Relaxed structures: GaN/Al0.5Ga0.5N on AlN(0001)

Each layer is strained to the substrate's lattice, and an alloy is one quasirandom cell.

A superlattice of the two layers (Al14Ga34N48), relaxed in r2SCAN:
96
Lattice="6.204 0 0 -3.102 5.3728 0 0 0 31.0821" pbc="T T T"
N 1.552 0.895 0.594
N -0.003 3.58 0.6
N 3.105 3.579 0.605
N 4.653 0.897 0.663
Ga 0.009 1.795 1.306
Ga 3.093 1.794 1.309
Ga -1.55 4.478 1.297
Ga 1.551 4.467 1.302
N -1.551 4.478 3.249
N 0.003 1.792 3.254
N 3.099 1.792 3.256
N 1.551 4.474 3.252
Ga 1.551 0.894 3.936
Ga 4.653 0.895 3.926
Ga -0.001 3.582 3.933
Ga 3.103 3.583 3.933
N 1.551 0.894 5.884
N 4.653 0.895 5.878
N -0.001 3.582 5.882
N 3.102 3.582 5.882
Ga -0.001 1.791 6.56
Ga 3.103 1.791 6.56
Ga -1.551 4.477 6.563
Ga 1.551 4.478 6.56
N -0.001 1.791 8.509
N 3.102 1.791 8.509
N -1.551 4.477 8.512
N 1.551 4.477 8.509
Ga 1.551 0.896 9.187
Ga 4.653 0.895 9.189
Ga 0 3.582 9.189
Ga 3.101 3.582 9.189
N 1.551 0.896 11.136
N 4.653 0.895 11.14
N 0.001 3.582 11.14
N 3.101 3.582 11.14
Ga 0.001 1.79 11.818
Ga 3.101 1.79 11.819
Ga -1.551 4.479 11.816
Ga 1.551 4.477 11.823
N 0.002 1.79 13.767
N 3.1 1.789 13.767
N -1.551 4.48 13.763
N 1.55 4.478 13.777
Ga -0.005 3.581 14.448
Ga 3.106 3.581 14.447
Ga 1.55 0.894 14.456
Ga 4.653 0.899 14.451
N 1.55 0.893 16.42
N 4.653 0.936 16.406
N -0.037 3.563 16.4
N 3.139 3.564 16.396
Al 0.003 1.791 17.022
Al 3.098 1.792 17.017
Al -1.552 4.479 17.028
Ga 1.551 4.475 17.027
N 0.034 1.81 18.911
N 3.067 1.812 18.9
N -1.553 4.479 18.927
N 1.553 4.441 18.968
Al 1.555 0.897 19.543
Al -0.007 3.581 19.547
Ga 4.648 0.905 19.567
Al 3.109 3.576 19.552
N 1.589 0.914 21.436
N 3.105 3.54 21.439
N -0.002 3.583 21.427
N 4.618 0.915 21.509
Ga 0.01 1.792 22.117
Al 3.094 1.797 22.117
Ga -1.554 4.479 22.115
Ga 1.556 4.467 22.126
N 3.096 1.832 24.013
N 0.005 1.791 24.053
N -1.586 4.461 24.064
N 1.585 4.456 24.08
Ga 1.559 0.897 24.722
Ga 4.644 0.903 24.71
Ga -0.005 3.584 24.721
Al 3.106 3.574 24.704
N 3.142 3.558 26.598
N 1.554 0.894 26.68
N 4.652 0.936 26.663
N -0.036 3.563 26.665
Al 0.004 1.791 27.274
Al 3.1 1.798 27.269
Al -1.557 4.474 27.273
Ga 1.56 4.47 27.271
N 0.034 1.811 29.158
N 3.068 1.815 29.155
N 1.555 4.437 29.212
N -1.554 4.476 29.172
Al 1.552 0.895 29.786
Ga 4.653 0.903 29.81
Al -0.007 3.579 29.796
Al 3.11 3.579 29.804

A superlattice of the two layers (Al12Ga36N48), relaxed in r2SCAN:
96
Lattice="6.204 0 0 -3.102 5.3728 0 0 0 31.0821" pbc="T T T"
N 3.097 1.792 0.595
N -1.551 4.477 0.648
N 0.003 1.792 0.654
N 1.55 4.473 0.651
Ga 1.558 0.898 1.318
Ga 4.645 0.899 1.307
Ga -0.001 3.582 1.328
Ga 3.102 3.573 1.315
N 1.553 0.896 3.263
N 4.65 0.896 3.256
N -0.001 3.582 3.27
N 3.102 3.579 3.261
Ga -0.001 1.789 3.938
Ga 3.103 1.79 3.943
Ga -1.553 4.477 3.941
Ga 1.552 4.478 3.938
N -0.001 1.79 5.885
N 3.102 1.79 5.888
N -1.552 4.477 5.886
N 1.552 4.478 5.884
Ga 1.55 0.895 6.564
Ga 4.653 0.895 6.564
Ga 0 3.581 6.561
Ga 3.101 3.582 6.564
N 1.551 0.896 8.509
N 4.653 0.895 8.509
N 0 3.581 8.507
N 3.101 3.582 8.509
Ga 0 1.791 9.186
Ga 3.102 1.79 9.186
Ga -1.551 4.477 9.184
Ga 1.55 4.477 9.186
N -0.001 1.791 11.132
N 3.102 1.79 11.132
N -1.55 4.477 11.128
N 1.55 4.478 11.133
Ga 1.55 0.894 11.807
Ga 4.653 0.895 11.812
Ga -0.001 3.582 11.81
Ga 3.103 3.583 11.807
N 1.55 0.892 13.75
N 4.654 0.896 13.76
N -0.003 3.583 13.755
N 3.105 3.584 13.75
Ga 0.003 1.791 14.433
Ga 3.099 1.793 14.427
Ga -1.552 4.478 14.441
Ga 1.552 4.475 14.43
N 0.034 1.808 16.384
N 3.067 1.811 16.371
N 1.553 4.439 16.379
N -1.553 4.479 16.402
Al 1.555 0.896 17
Ga 4.648 0.896 17.01
Al 0 3.584 16.991
Al 3.102 3.579 16.997
N 1.589 0.915 18.887
N 3.101 3.542 18.882
N 0.002 3.586 18.869
N 4.618 0.913 18.952
Ga 0.009 1.794 19.558
Al 3.094 1.799 19.56
Ga -1.554 4.478 19.556
Ga 1.555 4.468 19.576
N 0.004 1.793 21.491
N 3.096 1.834 21.453
N -1.586 4.462 21.502
N 1.583 4.457 21.524
Ga 4.644 0.905 22.147
Al 3.106 3.575 22.143
Ga 1.558 0.898 22.159
Ga -0.006 3.584 22.164
N 3.141 3.56 24.033
N 1.553 0.894 24.114
N 4.652 0.937 24.098
N -0.036 3.563 24.105
Al 0.004 1.79 24.71
Al 3.099 1.799 24.699
Al -1.559 4.475 24.709
Ga 1.561 4.472 24.708
N 0.034 1.808 26.592
N 3.068 1.815 26.579
N 1.557 4.439 26.646
N -1.557 4.477 26.606
Al 1.555 0.897 27.219
Ga 4.649 0.905 27.243
Al -0.007 3.579 27.218
Al 3.109 3.576 27.237
N 1.588 0.914 29.109
N 3.106 3.539 29.121
N -0.003 3.58 29.095
N 4.62 0.916 29.18
Ga 0.01 1.793 29.795
Al 3.094 1.793 29.788
Ga -1.551 4.479 29.787
Ga 1.552 4.467 29.791
